Relaxed structures from a DFT study of an adlayer of NH3 on Al/Ni-terminated NiAl(110)

They can include metastable forms and reference structures, such as a clean host or a free molecule. Learned potentials proposed many of the starting structures, and made any amorphous part.

A slab (Al32H12N4Ni32), relaxed in rev-vdW-DF2 with the first 32 atoms held:
80
Lattice="9.9787 0 0 -3.3262 9.408 0 0 0 22.5" pbc="T T F"
Ni 0 0 6
Al 2.495 0 6
Ni 4.989 0 6
Al 7.484 0 6
Al -0.832 2.352 6
Ni 1.663 2.352 6
Al 4.158 2.352 6
Ni 6.652 2.352 6
Ni -1.663 4.704 6
Al 0.832 4.704 6
Ni 3.326 4.704 6
Al 5.821 4.704 6
Al -2.495 7.056 6
Ni 0 7.056 6
Al 2.495 7.056 6
Ni 4.989 7.056 6
Al 0.832 1.176 8.037
Ni 3.326 1.176 8.037
Al 5.821 1.176 8.037
Ni 8.316 1.176 8.037
Ni 0 3.528 8.037
Al 2.495 3.528 8.037
Ni 4.989 3.528 8.037
Al 7.484 3.528 8.037
Al -0.832 5.88 8.037
Ni 1.663 5.88 8.037
Al 4.158 5.88 8.037
Ni 6.653 5.88 8.037
Ni -1.663 8.232 8.037
Al 0.832 8.232 8.037
Ni 3.326 8.232 8.037
Al 5.821 8.232 8.037
Al 2.493 0.001 10.021
Ni 4.994 0.011 10.039
Al 9.145 2.353 10.021
Ni -1.659 4.715 10.039
Ni 3.318 4.696 10.039
Al 5.819 4.705 10.021
Al 2.493 7.057 10.021
Ni 6.644 9.4 10.039
Al 7.483 0.001 10.064
Ni 6.644 2.344 10.052
Ni 1.668 2.363 10.052
Al 4.157 2.353 10.064
Al 0.831 4.705 10.064
Ni -0.009 7.048 10.052
Al -2.496 7.057 10.064
Ni 4.994 7.067 10.052
Ni 3.309 1.154 11.947
Ni 8.33 1.2 11.947
Ni -0.02 3.507 11.946
Ni 5.003 3.554 11.946
Ni 1.678 5.904 11.947
Ni 6.635 5.858 11.947
Ni 3.307 8.211 11.946
Ni -1.65 8.258 11.946
Al 0.826 1.17 12.12
Al 7.488 3.535 12.12
Al 4.152 5.874 12.12
Al 0.835 8.239 12.12
Al 5.82 1.171 12.262
Al 2.499 3.53 12.262
Al -0.832 5.875 12.262
Al 5.825 8.234 12.262
N 5.84 1.317 14.38
N 2.366 3.464 14.379
N -0.815 6.021 14.379
N 5.695 8.17 14.38
H 5.519 2.265 14.619
H 1.365 3.442 14.617
H -1.122 6.974 14.617
H 4.694 8.148 14.619
H 6.797 1.196 14.733
H 2.807 2.606 14.735
H 0.138 5.885 14.738
H 6.136 7.312 14.736
H 5.217 0.621 14.808
H 2.807 4.288 14.807
H -1.452 5.335 14.805
H 6.136 8.994 14.806

A slab (Al32H12N4Ni32), relaxed in rev-vdW-DF2 with the first 32 atoms held:
80
Lattice="9.9787 0 0 -3.3262 9.408 0 0 0 22.5" pbc="T T F"
Ni 0 0 6
Al 2.495 0 6
Ni 4.989 0 6
Al 7.484 0 6
Al -0.832 2.352 6
Ni 1.663 2.352 6
Al 4.158 2.352 6
Ni 6.652 2.352 6
Ni -1.663 4.704 6
Al 0.832 4.704 6
Ni 3.326 4.704 6
Al 5.821 4.704 6
Al -2.495 7.056 6
Ni 0 7.056 6
Al 2.495 7.056 6
Ni 4.989 7.056 6
Al 0.832 1.176 8.037
Ni 3.326 1.176 8.037
Al 5.821 1.176 8.037
Ni 8.316 1.176 8.037
Ni 0 3.528 8.037
Al 2.495 3.528 8.037
Ni 4.989 3.528 8.037
Al 7.484 3.528 8.037
Al -0.832 5.88 8.037
Ni 1.663 5.88 8.037
Al 4.158 5.88 8.037
Ni 6.653 5.88 8.037
Ni -1.663 8.232 8.037
Al 0.832 8.232 8.037
Ni 3.326 8.232 8.037
Al 5.821 8.232 8.037
Al 2.495 0 10.021
Ni 4.996 0.009 10.039
Al -0.832 2.352 10.021
Ni -1.657 4.713 10.039
Ni 3.32 4.695 10.039
Al 5.821 4.704 10.021
Al 2.495 7.056 10.021
Ni 6.646 9.399 10.039
Al 7.484 0 10.064
Ni 6.646 2.343 10.052
Ni 1.67 2.362 10.052
Al 4.158 2.352 10.064
Al 0.832 4.704 10.064
Ni -0.007 7.047 10.052
Al -2.495 7.056 10.064
Ni 4.996 7.066 10.052
Ni 3.311 1.152 11.947
Ni 8.333 1.198 11.947
Ni -0.017 3.505 11.946
Ni 5.005 3.552 11.946
Ni 1.68 5.902 11.947
Ni 6.637 5.856 11.947
Ni 3.309 8.209 11.946
Ni -1.647 8.256 11.946
Al 0.827 1.169 12.12
Al 7.489 3.535 12.12
Al 4.153 5.873 12.12
Al 0.837 8.239 12.12
Al 5.82 1.171 12.261
Al 2.499 3.531 12.261
Al -0.833 5.875 12.261
Al 5.825 8.235 12.261
N 5.878 1.296 14.379
N 2.4 3.436 14.379
N -0.775 5.999 14.379
N 5.73 8.137 14.379
H 5.529 2.226 14.649
H 1.407 3.451 14.648
H 6.853 1.208 14.694
H 2.812 2.549 14.696
H 0.199 5.91 14.695
H -1.124 6.928 14.65
H 6.131 7.243 14.691
H 4.738 8.164 14.653
H 5.301 0.566 14.816
H 2.891 4.227 14.815
H -1.352 5.268 14.816
H 6.234 8.919 14.817

A slab (Al32H15N5Ni32), relaxed in rev-vdW-DF2 with the first 32 atoms held:
84
Lattice="9.9787 0 0 -3.3262 9.408 0 0 0 22.5" pbc="T T F"
Ni 0 0 6
Al 2.495 0 6
Ni 4.989 0 6
Al 7.484 0 6
Al -0.832 2.352 6
Ni 1.663 2.352 6
Al 4.158 2.352 6
Ni 6.652 2.352 6
Ni -1.663 4.704 6
Al 0.832 4.704 6
Ni 3.326 4.704 6
Al 5.821 4.704 6
Al -2.495 7.056 6
Ni 0 7.056 6
Al 2.495 7.056 6
Ni 4.989 7.056 6
Al 0.832 1.176 8.037
Ni 3.326 1.176 8.037
Al 5.821 1.176 8.037
Ni 8.316 1.176 8.037
Ni 0 3.528 8.037
Al 2.495 3.528 8.037
Ni 4.989 3.528 8.037
Al 7.484 3.528 8.037
Al -0.832 5.88 8.037
Ni 1.663 5.88 8.037
Al 4.158 5.88 8.037
Ni 6.653 5.88 8.037
Ni -1.663 8.232 8.037
Al 0.832 8.232 8.037
Ni 3.326 8.232 8.037
Al 5.821 8.232 8.037
Ni 4.997 0.012 10.038
Ni 1.648 2.326 10.04
Ni 6.643 2.34 10.038
Al 4.152 2.356 10.023
Al 9.142 2.362 10.021
Ni -1.651 4.72 10.046
Al 0.84 4.699 10.044
Ni 3.346 4.726 10.04
Al 5.829 4.704 10.041
Ni -0.01 7.039 10.047
Al 2.484 7.057 10.02
Al 7.48 7.06 10.043
Al -0.829 9.401 10.04
Ni -0.001 0.003 10.074
Ni 4.987 7.056 10.075
Al 4.162 9.405 10.062
Ni 3.346 1.187 11.925
Ni 8.339 1.22 11.93
Ni -0.009 3.516 11.937
Ni 4.986 3.504 11.924
Ni 1.674 5.894 11.939
Ni 6.659 5.885 11.945
Ni -1.665 8.226 11.947
Ni 3.292 8.194 11.931
Al 2.487 3.535 12.083
Al 7.475 3.534 12.129
Al 0.823 8.238 12.128
Al 5.828 8.228 12.243
Al 0.841 1.181 12.253
Al 5.846 1.158 12.255
Al -0.834 5.881 12.263
Al 4.156 5.869 12.252
N 1.155 1.243 14.384
N 5.698 1.258 14.378
H 2.034 1.781 14.439
H 4.026 4.532 14.432
N 4.244 5.539 14.383
N -0.705 5.807 14.37
N 5.416 8.511 14.372
H 8.718 0.129 14.469
H 4.44 8.191 14.459
H 4.867 1.836 14.564
H 0.172 5.328 14.613
H 5.205 5.661 14.729
H 1.344 0.306 14.763
H 5.561 0.326 14.789
H 6.524 1.71 14.79
H -1.503 5.284 14.752
H -0.698 6.761 14.752
H 0.434 1.73 14.933
H 3.569 6.054 14.963
H 6.004 8.091 15.108

A slab (Al32H15N5Ni32), relaxed in rev-vdW-DF2 with the first 32 atoms held:
84
Lattice="9.9787 0 0 -3.3262 9.408 0 0 0 22.5" pbc="T T F"
Ni 0 0 6
Al 2.495 0 6
Ni 4.989 0 6
Al 7.484 0 6
Al -0.832 2.352 6
Ni 1.663 2.352 6
Al 4.158 2.352 6
Ni 6.652 2.352 6
Ni -1.663 4.704 6
Al 0.832 4.704 6
Ni 3.326 4.704 6
Al 5.821 4.704 6
Al -2.495 7.056 6
Ni 0 7.056 6
Al 2.495 7.056 6
Ni 4.989 7.056 6
Al 0.832 1.176 8.037
Ni 3.326 1.176 8.037
Al 5.821 1.176 8.037
Ni 8.316 1.176 8.037
Ni 0 3.528 8.037
Al 2.495 3.528 8.037
Ni 4.989 3.528 8.037
Al 7.484 3.528 8.037
Al -0.832 5.88 8.037
Ni 1.663 5.88 8.037
Al 4.158 5.88 8.037
Ni 6.653 5.88 8.037
Ni -1.663 8.232 8.037
Al 0.832 8.232 8.037
Ni 3.326 8.232 8.037
Al 5.821 8.232 8.037
Ni 0.009 0.011 10.039
Ni 5.003 0.026 10.04
Ni 1.655 2.34 10.038
Al 4.155 2.36 10.041
Al 0.843 4.702 10.021
Ni 3.337 4.721 10.046
Al 5.826 4.702 10.043
Ni -0.019 7.033 10.04
Ni 4.976 7.041 10.047
Al 2.487 7.062 10.044
Al 7.476 7.056 10.04
Al -0.826 9.403 10.023
Al 4.162 9.398 10.02
Ni 6.653 2.35 10.075
Al 9.142 2.355 10.062
Ni -1.66 4.704 10.074
Ni 8.291 1.131 11.931
Ni 3.304 1.164 11.923
Ni 4.992 3.537 11.945
Ni 0.034 3.564 11.93
Ni 1.655 5.867 11.937
Ni 6.648 5.877 11.947
Ni 3.335 8.247 11.939
Ni -1.66 8.253 11.926
Al 2.503 3.522 12.129
Al 0.84 8.226 12.083
Al 5.83 8.226 12.128
Al 7.477 3.534 12.243
Al 0.806 1.194 12.255
Al 5.811 1.171 12.252
Al -0.83 5.891 12.253
Al 4.16 5.878 12.264
H 4.578 0.619 14.426
N 0.946 1.079 14.378
N 5.462 1.149 14.381
N 7.881 3.237 14.372
N 4.042 5.977 14.37
N -0.87 6.199 14.385
H -0.639 7.202 14.448
H 7.894 2.211 14.461
H -1.119 3.546 14.466
H 1.743 0.455 14.562
H 3.257 6.597 14.61
H 5.267 2.098 14.727
H 0.096 0.672 14.79
H 1.135 2.002 14.791
H 3.873 5.04 14.757
H -1.818 6.076 14.764
H 4.916 6.359 14.751
H -0.178 5.666 14.929
H 6.163 0.674 14.966
H 7.295 3.659 15.109

A slab (Al32H15N5Ni32), relaxed in rev-vdW-DF2 with the first 32 atoms held:
84
Lattice="9.9787 0 0 -3.3262 9.408 0 0 0 22.5" pbc="T T F"
Ni 0 0 6
Al 2.495 0 6
Ni 4.989 0 6
Al 7.484 0 6
Al -0.832 2.352 6
Ni 1.663 2.352 6
Al 4.158 2.352 6
Ni 6.652 2.352 6
Ni -1.663 4.704 6
Al 0.832 4.704 6
Ni 3.326 4.704 6
Al 5.821 4.704 6
Al -2.495 7.056 6
Ni 0 7.056 6
Al 2.495 7.056 6
Ni 4.989 7.056 6
Al 0.832 1.176 8.037
Ni 3.326 1.176 8.037
Al 5.821 1.176 8.037
Ni 8.316 1.176 8.037
Ni 0 3.528 8.037
Al 2.495 3.528 8.037
Ni 4.989 3.528 8.037
Al 7.484 3.528 8.037
Al -0.832 5.88 8.037
Ni 1.663 5.88 8.037
Al 4.158 5.88 8.037
Ni 6.653 5.88 8.037
Ni -1.663 8.232 8.037
Al 0.832 8.232 8.037
Ni 3.326 8.232 8.037
Al 5.821 8.232 8.037
Ni 0.009 0.012 10.038
Ni 5.004 0.026 10.04
Ni 1.655 2.34 10.038
Al 4.155 2.359 10.04
Al 0.842 4.703 10.021
Ni 3.336 4.721 10.046
Al 5.825 4.701 10.043
Ni -0.019 7.034 10.04
Ni 4.976 7.041 10.046
Al 2.487 7.062 10.044
Al 7.476 7.056 10.041
Al -0.826 9.404 10.023
Al 4.162 9.398 10.021
Ni 6.654 2.35 10.074
Al 9.142 2.356 10.062
Ni -1.66 4.704 10.075
Ni 8.292 1.132 11.931
Ni 3.306 1.165 11.925
Ni 4.991 3.535 11.945
Ni 0.033 3.565 11.931
Ni 1.653 5.867 11.938
Ni 6.646 5.876 11.946
Ni 3.335 8.246 11.938
Ni -1.66 8.256 11.924
Al 2.502 3.522 12.128
Al 0.84 8.226 12.083
Al 5.829 8.226 12.128
Al 7.476 3.533 12.243
Al 0.806 1.194 12.255
Al 5.811 1.171 12.252
Al -0.83 5.892 12.253
Al 4.159 5.878 12.263
H 4.606 0.589 14.435
N 0.951 1.091 14.378
N 5.484 1.129 14.383
N 7.883 3.247 14.372
N 4.034 5.963 14.369
N -0.897 6.215 14.384
H -0.683 7.223 14.435
H 7.906 2.221 14.467
H -1.12 3.566 14.463
H 1.787 0.52 14.565
H 3.226 6.552 14.611
H 5.287 2.071 14.745
H 3.899 5.017 14.75
H -1.85 6.085 14.748
H 0.128 0.63 14.788
H 1.079 2.023 14.791
H 4.893 6.375 14.756
H 6.199 0.652 14.949
H -0.207 5.701 14.948
H 7.294 3.667 15.108

A slab (Al32H15N5Ni32), relaxed in rev-vdW-DF2 with the first 32 atoms held:
84
Lattice="9.9787 0 0 -3.3262 9.408 0 0 0 22.5" pbc="T T F"
Ni 0 0 6
Al 2.495 0 6
Ni 4.989 0 6
Al 7.484 0 6
Al -0.832 2.352 6
Ni 1.663 2.352 6
Al 4.158 2.352 6
Ni 6.652 2.352 6
Ni -1.663 4.704 6
Al 0.832 4.704 6
Ni 3.326 4.704 6
Al 5.821 4.704 6
Al -2.495 7.056 6
Ni 0 7.056 6
Al 2.495 7.056 6
Ni 4.989 7.056 6
Al 0.832 1.176 8.037
Ni 3.326 1.176 8.037
Al 5.821 1.176 8.037
Ni 8.316 1.176 8.037
Ni 0 3.528 8.037
Al 2.495 3.528 8.037
Ni 4.989 3.528 8.037
Al 7.484 3.528 8.037
Al -0.832 5.88 8.037
Ni 1.663 5.88 8.037
Al 4.158 5.88 8.037
Ni 6.653 5.88 8.037
Ni -1.663 8.232 8.037
Al 0.832 8.232 8.037
Ni 3.326 8.232 8.037
Al 5.821 8.232 8.037
Ni 4.997 0.009 10.038
Ni 6.646 2.34 10.047
Al 4.161 2.358 10.039
Al 9.145 2.354 10.019
Ni -1.654 4.715 10.049
Ni 3.31 4.689 10.041
Al 5.821 4.703 10.023
Ni -0.005 7.047 10.037
Al 2.492 7.058 10.005
Ni 4.998 7.076 10.039
Al 7.48 7.051 10.039
Al -0.829 9.407 10.042
Ni 0.01 0.008 10.074
Al 7.489 0.001 10.067
Ni 1.66 2.34 10.073
Al 0.832 4.699 10.067
Ni 3.351 1.198 11.929
Ni 8.347 1.205 11.944
Ni -0.016 3.489 11.945
Ni 4.997 3.537 11.944
Ni 1.683 5.932 11.932
Ni 6.645 5.869 11.943
Ni -1.675 8.202 11.928
Ni 3.284 8.195 11.932
Al 7.482 3.528 12.113
Al 4.17 5.873 12.069
Al 0.807 8.249 12.133
Al 0.838 1.173 12.272
Al 5.83 1.166 12.257
Al 2.496 3.537 12.255
Al -0.818 5.875 12.257
Al 5.814 8.226 12.252
N 1.269 0.866 14.385
N 5.901 1.241 14.378
N 2.461 3.96 14.394
H 2.365 4.99 14.364
N -0.9 5.763 14.376
H 4.442 7.822 14.381
N 5.419 8.159 14.391
H 2.245 1.185 14.477
H -2.02 9.248 14.479
H 6.863 1.467 14.665
H 5.275 1.989 14.702
H -0.651 4.808 14.667
H -1.87 5.951 14.662
H 5.612 0.344 14.79
H -0.268 6.444 14.818
H 5.427 9.084 14.841
H 1.657 3.582 14.911
H 3.336 3.735 14.888
H 5.987 7.495 14.936
H 0.679 1.279 15.123

A slab (Al32H18N6Ni32), relaxed in rev-vdW-DF2 with the first 32 atoms held:
88
Lattice="9.9787 0 0 -3.3262 9.408 0 0 0 22.5" pbc="T T F"
Ni 0 0 6
Al 2.495 0 6
Ni 4.989 0 6
Al 7.484 0 6
Al -0.832 2.352 6
Ni 1.663 2.352 6
Al 4.158 2.352 6
Ni 6.652 2.352 6
Ni -1.663 4.704 6
Al 0.832 4.704 6
Ni 3.326 4.704 6
Al 5.821 4.704 6
Al -2.495 7.056 6
Ni 0 7.056 6
Al 2.495 7.056 6
Ni 4.989 7.056 6
Al 0.832 1.176 8.037
Ni 3.326 1.176 8.037
Al 5.821 1.176 8.037
Ni 8.316 1.176 8.037
Ni 0 3.528 8.037
Al 2.495 3.528 8.037
Ni 4.989 3.528 8.037
Al 7.484 3.528 8.037
Al -0.832 5.88 8.037
Ni 1.663 5.88 8.037
Al 4.158 5.88 8.037
Ni 6.653 5.88 8.037
Ni -1.663 8.232 8.037
Al 0.832 8.232 8.037
Ni 3.326 8.232 8.037
Al 5.821 8.232 8.037
Al 2.489 0.004 10.008
Al 7.478 0.004 10.008
Al -0.823 2.352 10.04
Ni 1.684 2.372 10.037
Al 4.166 2.353 10.04
Ni 6.673 2.372 10.037
Al 0.827 4.703 10.024
Al 5.816 4.704 10.024
Ni 1.647 9.385 10.035
Ni 6.637 9.385 10.035
Ni -1.662 4.706 10.079
Ni 3.327 4.706 10.079
Al -2.493 7.052 10.06
Ni -0.004 7.056 10.063
Al 2.496 7.052 10.06
Ni 4.985 7.056 10.063
Ni 3.318 1.144 11.915
Ni 8.307 1.144 11.915
Ni 0.015 3.542 11.939
Ni 5.004 3.542 11.94
Ni 1.632 5.845 11.934
Ni 6.622 5.845 11.935
Ni -1.627 8.276 11.924
Ni 3.362 8.276 11.924
Al 0.82 1.187 12.08
Al 5.81 1.187 12.08
Al -0.827 5.883 12.247
Al 4.162 5.883 12.247
Al 2.49 3.517 12.252
Al 7.479 3.517 12.252
Al 0.865 8.216 12.253
Al 5.854 8.216 12.252
H 2.413 2.128 14.403
H 7.402 2.127 14.402
N 2.679 3.126 14.38
N 7.669 3.124 14.38
N -1.224 6.085 14.378
N 3.763 6.087 14.378
N 0.982 8.492 14.418
N 5.972 8.491 14.417
H 2.786 5.766 14.452
H 7.777 5.763 14.453
H -3.158 9.068 14.522
H 1.829 9.071 14.523
H 3.674 3.18 14.644
H 8.663 3.177 14.644
H -1.235 7.097 14.558
H 3.752 7.1 14.555
H 0.174 9.051 14.727
H 5.166 9.051 14.728
H 2.089 3.641 15.049
H 7.079 3.639 15.05
H 1.083 7.657 15.011
H 6.072 7.655 15.009
H -0.625 5.605 15.067
H 4.361 5.609 15.07

A slab (Al32H18N6Ni32), relaxed in rev-vdW-DF2 with the first 32 atoms held:
88
Lattice="9.9787 0 0 -3.3262 9.408 0 0 0 22.5" pbc="T T F"
Ni 0 0 6
Al 2.495 0 6
Ni 4.989 0 6
Al 7.484 0 6
Al -0.832 2.352 6
Ni 1.663 2.352 6
Al 4.158 2.352 6
Ni 6.652 2.352 6
Ni -1.663 4.704 6
Al 0.832 4.704 6
Ni 3.326 4.704 6
Al 5.821 4.704 6
Al -2.495 7.056 6
Ni 0 7.056 6
Al 2.495 7.056 6
Ni 4.989 7.056 6
Al 0.832 1.176 8.037
Ni 3.326 1.176 8.037
Al 5.821 1.176 8.037
Ni 8.316 1.176 8.037
Ni 0 3.528 8.037
Al 2.495 3.528 8.037
Ni 4.989 3.528 8.037
Al 7.484 3.528 8.037
Al -0.832 5.88 8.037
Ni 1.663 5.88 8.037
Al 4.158 5.88 8.037
Ni 6.653 5.88 8.037
Ni -1.663 8.232 8.037
Al 0.832 8.232 8.037
Ni 3.326 8.232 8.037
Al 5.821 8.232 8.037
Ni 5.002 0.024 10.032
Ni 1.651 2.328 10.032
Al -0.834 2.358 10.04
Al 4.156 2.357 10.023
Al 0.84 4.702 10.025
Ni 3.343 4.726 10.04
Al 5.824 4.704 10.045
Ni -0.017 7.034 10.04
Al 2.486 7.059 10.025
Al 7.481 7.056 10.045
Al -0.829 9.403 10.023
Al 4.16 9.402 10.04
Ni 6.654 2.353 10.065
Ni -1.662 4.702 10.072
Ni 4.988 7.059 10.072
Ni 6.651 9.406 10.064
Ni 3.327 1.176 11.912
Ni 8.316 1.176 11.921
Ni 0.017 3.548 11.929
Ni 4.984 3.505 11.932
Ni 1.663 5.88 11.93
Ni 6.652 5.88 11.946
Ni 3.31 8.213 11.928
Ni -1.657 8.255 11.932
Al 2.49 3.526 12.08
Al 0.837 8.234 12.08
Al 7.469 3.539 12.245
Al -0.832 5.893 12.247
Al 4.159 5.867 12.247
Al 5.836 8.221 12.246
Al 0.816 1.198 12.256
Al 5.837 1.153 12.257
H 4.576 0.578 14.429
N 1.236 1.179 14.416
N 5.419 1.173 14.416
H 2.09 1.759 14.422
N 7.823 3.307 14.388
N 4.048 5.61 14.391
N -0.726 6.154 14.391
N 5.483 8.45 14.389
H 8.874 0.059 14.535
H 7.772 2.288 14.524
H -1.163 3.562 14.492
H 3.788 4.614 14.464
H -0.479 7.153 14.461
H 4.486 8.208 14.487
H 1.518 0.225 14.681
H 5.121 2.125 14.674
H 0.02 5.601 14.837
H 3.309 6.172 14.836
H 4.947 5.737 14.873
H -1.624 6.016 14.873
H 6.089 0.805 15.107
H 0.575 1.566 15.104
H 7.245 3.794 15.091
H 6.051 7.949 15.09
